Relaxed point defects in Nd2O3 (Ia-3)

Each is one defect in a periodic cell, named by the atoms that it adds and removes. Nearby atoms may have rearranged, and its site needn't be the most stable one. Unless it was free, the lattice is the bulk crystal's, which may come from another functional.

One Nd vacancy (Nd31O48, net moment 1 μB), relaxed in r2SCAN:
79
Lattice="0 0 -11.14 0 11.14 0 11.14 11.14 -11.14" pbc="T T T"
Nd 11.016 19.439 -22.009
O 9.779 17.876 -20.638
Nd 8.387 13.85 -19.463
O 9.779 15.544 -18.353
O 7.207 18.051 -17.95
O 9.736 20.323 -17.89
O 9.373 12.648 -17.711
Nd 11.016 13.981 -16.982
Nd 8.431 10.771 -16.779
Nd 8.318 16.403 -16.724
Nd 5.587 13.909 -16.385
Nd 11.113 19.468 -16.351
O 7.199 12.476 -15.476
O 4.336 7.223 -15.352
O 6.814 9.462 -15.361
O 9.924 15.059 -15.36
O 9.456 18.043 -15.444
O 9.821 9.915 -14.999
O 4.205 12.324 -15.032
O 6.915 15.48 -15.049
Nd 5.247 5.57 -13.925
Nd 2.786 8.325 -13.905
Nd 8.347 8.387 -13.911
Nd 5.964 11.14 -13.925
Nd 8.347 13.893 -13.939
Nd 10.78 16.71 -13.925
O 9.821 12.365 -12.852
O 4.205 9.956 -12.819
O 6.915 17.94 -12.801
O 6.814 12.818 -12.489
O 4.336 15.057 -12.499
O 9.924 18.361 -12.49
O 3.926 6.94 -12.354
O 1.24 9.526 -12.368
O 7.199 9.804 -12.375
O 1.695 12.52 -12.408
O 9.456 15.377 -12.406
Nd 5.587 8.371 -11.465
Nd 11.113 13.952 -11.499
Nd 2.779 5.276 -11.167
Nd 2.859 10.88 -11.231
Nd 8.431 11.509 -11.071
Nd 8.318 17.017 -11.127
Nd 5.625 13.931 -10.822
O 9.373 9.632 -10.139
O 3.942 12.53 -9.974
O 9.736 13.097 -9.96
O 1.665 7.039 -9.901
O 7.207 15.369 -9.9
O 1.24 3.962 -9.815
O 6.746 7.225 -9.802
O 4.233 9.488 -9.787
O 4.198 4.369 -9.487
O 6.889 12.339 -9.447
O 1.689 10.618 -8.768
Nd 2.839 2.869 -8.464
Nd 0.315 5.57 -8.355
Nd 8.387 8.43 -8.387
Nd 5.191 11.14 -8.355
Nd 5.936 16.71 -8.355
Nd 2.839 8.271 -8.246
O 1.689 11.662 -7.943
O 6.889 9.941 -7.264
O 4.198 6.771 -7.223
O 1.24 7.178 -6.895
O 4.233 12.792 -6.924
O 6.746 15.055 -6.909
O 1.665 4.101 -6.809
O 3.942 9.75 -6.736
Nd 5.625 8.349 -5.888
Nd 2.779 5.864 -5.544
Nd 2.859 11.4 -5.48
O 3.926 4.2 -4.356
O 1.24 1.614 -4.343
O 1.695 9.76 -4.302
O 1.377 6.748 -3.877
Nd 2.786 2.815 -2.805
Nd 0.353 11.14 -2.785
O 1.377 4.393 -1.693
